Relaxed structures from a DFT study of one W atom on free-standing monolayer 1H-WSe2 with O in place of one Se of the upper face

They can include metastable forms and reference structures, such as a clean host or a free molecule. Learned potentials proposed many of the starting structures, and made any amorphous part.

A slab (OSe53W28, net moment 2 μB), relaxed in r2SCAN+rVV10:
82
Lattice="14.8463 8.5715 0 -14.8463 8.5715 0 0 0 17" pbc="T T F"
Se -14.511 8.389 6.547
Se -1.648 3.253 6.736
Se 11.214 8.388 6.735
Se -11.424 8.568 6.933
Se 1.724 14.197 6.933
Se -4.983 2.888 6.978
Se 1.666 2.86 7.003
Se 4.964 2.871 7.029
Se -9.846 5.695 6.983
Se -6.585 5.744 7.006
Se 3.299 5.712 7.047
Se 6.581 5.706 7.044
Se -3.319 5.814 7.011
Se 0.036 5.784 7.038
Se -8.204 8.585 7.019
Se -4.935 8.619 7.043
Se -1.642 8.607 7.045
Se 1.653 8.585 7.05
Se 4.924 8.552 7.043
Se 8.161 8.556 7.011
Se -6.599 11.436 7.049
Se -3.288 11.446 7.047
Se 0.005 11.424 7.029
Se 3.319 11.4 7.019
Se 6.589 11.418 7.006
Se -4.981 14.236 7.038
Se -1.634 14.287 7.003
W -1.624 0.948 7.369
W -13.148 9.416 8.539
W 0.127 15.266 8.539
W -3.323 3.866 8.622
W -11.512 6.657 8.61
W 9.846 9.532 8.622
W -6.609 3.827 8.656
W -0.021 3.831 8.653
W 3.296 3.788 8.692
W 6.596 3.81 8.715
W -8.233 6.674 8.674
W -4.954 6.708 8.693
W -1.643 6.7 8.697
W 1.664 6.686 8.718
W 4.94 6.655 8.719
W 8.232 6.661 8.697
W 11.527 6.691 8.653
W -9.867 9.519 8.673
W -6.589 9.539 8.713
W 0.008 9.542 8.715
W 3.3 9.525 8.714
W 6.57 9.524 8.693
W -3.284 9.553 8.72
W -4.948 12.375 8.718
W -1.623 12.411 8.692
W 1.679 12.374 8.673
W 4.96 12.38 8.674
W -1.314 0.769 9.581
O -14.498 8.381 9.7
Se 1.603 2.741 10.273
Se -4.947 2.867 10.277
Se -9.898 5.726 10.322
Se -6.599 5.717 10.345
Se -3.314 5.732 10.335
Se 0.011 5.711 10.348
Se -11.557 8.554 10.285
Se 8.234 8.591 10.335
Se 6.605 11.444 10.345
Se -4.931 14.294 10.348
Se 1.669 14.319 10.285
Se -1.563 14.401 10.273
Se 3.29 5.681 10.38
Se 6.599 5.714 10.383
Se -8.246 8.565 10.359
Se -4.94 8.593 10.38
Se -1.64 8.587 10.383
Se 1.653 8.586 10.388
Se 4.944 8.569 10.38
Se -9.909 11.409 10.362
Se -6.6 11.435 10.388
Se 3.316 11.447 10.359
Se -3.265 11.47 10.38
Se 0.02 11.465 10.362
Se -1.69 3.033 10.453
Se 11.384 8.535 10.453

A slab (OSe53W28, net moment 2 μB), relaxed in r2SCAN+rVV10:
82
Lattice="14.8463 8.5715 0 -14.8463 8.5715 0 0 0 17" pbc="T T F"
Se 14.502 8.388 6.547
Se 1.64 3.253 6.735
Se -11.223 8.389 6.736
Se 11.415 8.568 6.934
Se -1.733 14.197 6.934
Se -4.973 2.871 7.029
Se -1.674 2.859 7.003
Se 4.976 2.888 6.977
Se -6.59 5.706 7.045
Se -3.308 5.711 7.047
Se 6.577 5.744 7.006
Se 9.838 5.695 6.983
Se -0.045 5.783 7.038
Se 3.312 5.814 7.012
Se -8.17 8.556 7.011
Se -4.933 8.552 7.043
Se -1.661 8.584 7.05
Se 1.633 8.607 7.044
Se 4.926 8.619 7.043
Se 8.195 8.585 7.019
Se -6.597 11.418 7.006
Se -3.327 11.399 7.019
Se -0.014 11.424 7.029
Se 3.279 11.446 7.047
Se 6.59 11.436 7.05
Se 4.972 14.236 7.038
Se 1.626 14.286 7.003
W 1.615 0.948 7.369
W 13.139 9.416 8.54
W -0.135 15.266 8.54
W 3.315 3.866 8.622
W 11.504 6.657 8.61
W -9.855 9.533 8.622
W -3.304 3.788 8.692
W 0.014 3.831 8.653
W 6.601 3.827 8.656
W -11.536 6.691 8.653
W -8.241 6.661 8.697
W -4.949 6.655 8.72
W -1.673 6.685 8.718
W 1.635 6.699 8.697
W 4.946 6.708 8.693
W 8.224 6.674 8.674
W -6.578 9.524 8.693
W -3.309 9.524 8.714
W -0.016 9.541 8.716
W 6.581 9.539 8.714
W 9.859 9.519 8.673
W 3.276 9.553 8.72
W -4.968 12.38 8.674
W -1.687 12.373 8.673
W 1.615 12.411 8.692
W 4.94 12.375 8.718
W 8.241 12.382 8.716
W 1.305 0.77 9.58
O 14.49 8.381 9.7
Se -1.611 2.74 10.273
Se 4.939 2.867 10.278
Se -0.019 5.711 10.348
Se 3.306 5.732 10.335
Se 6.591 5.717 10.345
Se 9.89 5.725 10.322
Se -8.243 8.592 10.335
Se 11.548 8.554 10.286
Se -6.613 11.444 10.345
Se -1.678 14.319 10.285
Se 4.922 14.295 10.348
Se 1.554 14.4 10.273
Se -6.608 5.714 10.383
Se -3.299 5.68 10.38
Se -4.952 8.569 10.38
Se -1.661 8.585 10.388
Se 1.631 8.587 10.383
Se 4.931 8.593 10.38
Se 8.237 8.565 10.359
Se -3.324 11.446 10.359
Se 6.591 11.435 10.388
Se 9.9 11.41 10.362
Se -0.029 11.464 10.362
Se 3.257 11.469 10.38
Se 1.682 3.033 10.453
Se -11.393 8.536 10.452
